Computed properties of SbIn2P3 (P-6m2)

This crystal was built from SbGa2As3 (P-6m2; itself a randomly generated crystal) by replacing Ga by In, then replacing As by P.

Method
Structure relaxed by PBE in the program VASP. Relaxed separately: the machine-learned potential PET-OMAD-S.

Computing times, on virtual CPUs of a shared server
Method | k-points | One run
PBE (VASP) | 11×11×4 | 1.8 min on 1 CPU
r2SCAN+D3(BJ) (VASP) | 11×11×4 | 6.9 min on 1 CPU
PET-OMAD-S | n/a | under 1 s on 1 CPU
One run is the wall time to compute the 6-atom cell from scratch, at fixed geometry with those k-points, plus any analysis of its bands, orbitals and charges, which differs between methods.

A machine-learned potential finds that this structure, once disturbed, distorts and gains at least 95 meV per atom. The density of states is a broadened average over interpolated bands, and can be 20% or more from the value at the Fermi level itself. In a related crystal, the density of states at E_F still moved on a denser k-mesh. The formation energy's elemental references include orthorhombic P.

Properties
Method | Formation energy (eV/atom) | Volume per atom (Å³) | Bulk modulus (GPa) | Density of states at E_F (states/eV per atom)
PBE | 0.145 | 22.03 | n/a | 0.38
PET-OMAD-S | 0.114 | 21.12 | 74 | n/a

It has no band gap in PBE.

Stability
At 0 K, PET-OMAD-S finds no imaginary vibration in a supercell of 24 atoms. In PBE it is unstable against its elements.

Structure
The crystal is hexagonal (P-6m2). Its primitive cell in fractional coordinates:
a, b, c = 3.852, 3.852, 10.287 Å; α, β, γ = 90°, 90°, 120°
In 0.6667 0.3333 0.1594
In 0.6667 0.3333 0.8406
P 0 0 0
P 0.3333 0.6667 0.6735
P 0.3333 0.6667 0.3265
Sb 0.6667 0.3333 0.5